Relaxed structures from a DFT study of CH3 adsorbed on Si/Ti-terminated Ti5Si3(0001)

They can include metastable forms and reference structures, such as a clean host or a free molecule. Learned potentials proposed many of the starting structures, and made any amorphous part.

A slab (CH3Si36Ti54, net moment 1.9 μB), relaxed in rev-vdW-DF2 with the first 48 atoms held:
94
Lattice="12.894 0 0 -6.447 11.1665 0 0 0 22.5" pbc="T T F"
Si 6.447 0.807 6
Si 2.525 1.458 6
Si 10.369 1.458 6
Ti 0 1.858 6
Ti 4.838 2.793 6
Ti 8.056 2.793 6
Si 0 4.529 6
Si 3.922 5.18 6
Si 8.972 5.18 6
Ti 6.447 5.58 6
Ti -1.609 6.515 6
Ti 1.609 6.515 6
Si 6.447 8.251 6
Si -2.525 8.902 6
Si 2.525 8.902 6
Ti 0 9.303 6
Ti -4.838 10.237 6
Ti 4.838 10.237 6
Ti 4.298 0 7.276
Ti 8.596 0 7.276
Ti -2.149 3.722 7.276
Ti 2.149 3.722 7.276
Ti -4.298 7.444 7.276
Ti 4.298 7.444 7.276
Ti 1.609 0.929 8.552
Ti 11.285 0.929 8.552
Ti 6.447 1.864 8.552
Si 3.922 2.264 8.552
Si 8.972 2.264 8.552
Si 0 2.915 8.552
Ti 4.838 4.651 8.552
Ti 8.056 4.651 8.552
Ti 0 5.586 8.552
Si -2.525 5.987 8.552
Si 2.525 5.987 8.552
Si 6.447 6.637 8.552
Ti -1.609 8.373 8.552
Ti 1.609 8.373 8.552
Ti 6.447 9.308 8.552
Si -3.922 9.709 8.552
Si 3.922 9.709 8.552
Si 0 10.36 8.552
Ti 4.298 0 9.829
Ti 8.596 0 9.829
Ti -2.149 3.722 9.829
Ti 2.149 3.722 9.829
Ti -4.298 7.444 9.829
Ti 4.298 7.444 9.829
Ti -1.575 6.535 11.04
Ti 1.574 6.535 11.039
Ti 0 9.263 11.04
Si 6.447 0.758 11.12
Si 2.55 1.472 11.088
Si 10.343 1.473 11.089
Ti -0.001 1.827 11.087
Ti 4.863 2.808 11.08
Ti 8.031 2.808 11.079
Si 0 4.499 11.109
Si 3.879 5.205 11.121
Si 9.014 5.204 11.12
Ti 6.447 5.551 11.08
Si 6.447 8.222 11.088
Si -2.552 8.918 11.11
Si 2.551 8.917 11.11
Ti -4.866 10.254 11.085
Ti 4.864 10.253 11.087
Ti 4.259 -0.001 12.541
Ti -2.126 3.69 12.541
Ti 2.127 3.688 12.541
Ti -4.317 7.479 12.541
Ti 4.316 7.48 12.541
Ti 2.188 11.162 12.541
Ti 1.618 0.934 13.474
Ti 11.275 0.934 13.474
Ti 6.447 1.885 13.471
Ti 4.855 4.641 13.471
Ti 8.038 4.64 13.471
Ti 0 5.67 13.489
Ti -1.537 8.332 13.488
Ti 1.536 8.331 13.489
Ti 6.447 9.298 13.474
Si -2.55 5.972 13.559
Si 2.55 5.972 13.557
Si -0.001 10.389 13.56
Si 3.951 2.281 13.686
Si 8.944 2.28 13.682
Si 0 2.89 13.709
Si 6.447 6.604 13.686
Si -3.943 9.72 13.706
Si 3.944 9.721 13.709
C -0.001 7.444 15.036
H -0.001 6.432 15.529
H -0.877 7.951 15.528
H 0.876 7.95 15.529

A slab (CH3Si36Ti54, net moment 2.7 μB), relaxed in rev-vdW-DF2 with the first 48 atoms held:
94
Lattice="12.894 0 0 -6.447 11.1665 0 0 0 22.5" pbc="T T F"
Si 6.447 0.807 6
Si 2.525 1.458 6
Si 10.369 1.458 6
Ti 0 1.858 6
Ti 4.838 2.793 6
Ti 8.056 2.793 6
Si 0 4.529 6
Si 3.922 5.18 6
Si 8.972 5.18 6
Ti 6.447 5.58 6
Ti -1.609 6.515 6
Ti 1.609 6.515 6
Si 6.447 8.251 6
Si -2.525 8.902 6
Si 2.525 8.902 6
Ti 0 9.303 6
Ti -4.838 10.237 6
Ti 4.838 10.237 6
Ti 4.298 0 7.276
Ti 8.596 0 7.276
Ti -2.149 3.722 7.276
Ti 2.149 3.722 7.276
Ti -4.298 7.444 7.276
Ti 4.298 7.444 7.276
Ti 1.609 0.929 8.552
Ti 11.285 0.929 8.552
Ti 6.447 1.864 8.552
Si 3.922 2.264 8.552
Si 8.972 2.264 8.552
Si 0 2.915 8.552
Ti 4.838 4.651 8.552
Ti 8.056 4.651 8.552
Ti 0 5.586 8.552
Si -2.525 5.987 8.552
Si 2.525 5.987 8.552
Si 6.447 6.637 8.552
Ti -1.609 8.373 8.552
Ti 1.609 8.373 8.552
Ti 6.447 9.308 8.552
Si -3.922 9.709 8.552
Si 3.922 9.709 8.552
Si 0 10.36 8.552
Ti 4.298 0 9.829
Ti 8.596 0 9.829
Ti -2.149 3.722 9.829
Ti 2.149 3.722 9.829
Ti -4.298 7.444 9.829
Ti 4.298 7.444 9.829
Si 6.447 0.776 11.088
Si 2.556 1.48 11.096
Si 10.338 1.48 11.096
Ti 0 1.82 11.09
Ti 4.864 2.81 11.072
Ti 8.03 2.81 11.072
Si 0 4.495 11.091
Si 3.885 5.197 11.093
Si 9.009 5.197 11.093
Ti 6.447 5.55 11.101
Ti -1.578 6.535 11.08
Ti 1.578 6.535 11.08
Si 6.447 8.23 11.091
Si -2.551 8.921 11.086
Si 2.551 8.921 11.086
Ti 0 9.274 11.079
Ti -4.857 10.261 11.078
Ti 4.857 10.261 11.078
Ti 4.303 0.004 12.538
Ti 8.591 0.005 12.538
Ti -2.137 3.724 12.543
Ti 2.137 3.725 12.543
Ti -4.288 7.462 12.531
Ti 4.288 7.462 12.531
Ti 6.447 9.372 13.424
Ti 1.631 0.944 13.479
Ti 11.263 0.944 13.479
Ti 6.447 1.85 13.459
Ti 4.865 4.653 13.457
Ti 8.029 4.652 13.458
Ti 0 5.579 13.47
Ti -1.627 8.379 13.462
Ti 1.627 8.379 13.463
Si 6.447 6.672 13.626
Si 3.954 2.295 13.665
Si 8.94 2.296 13.666
Si 0 2.874 13.69
Si -2.503 6.001 13.669
Si 2.502 6.002 13.669
Si -3.952 9.737 13.683
Si 3.951 9.737 13.682
Si 0 10.319 13.675
C 6.447 5.368 15.216
H 5.564 4.722 15.486
H 7.329 4.72 15.486
H 6.449 6.152 15.99
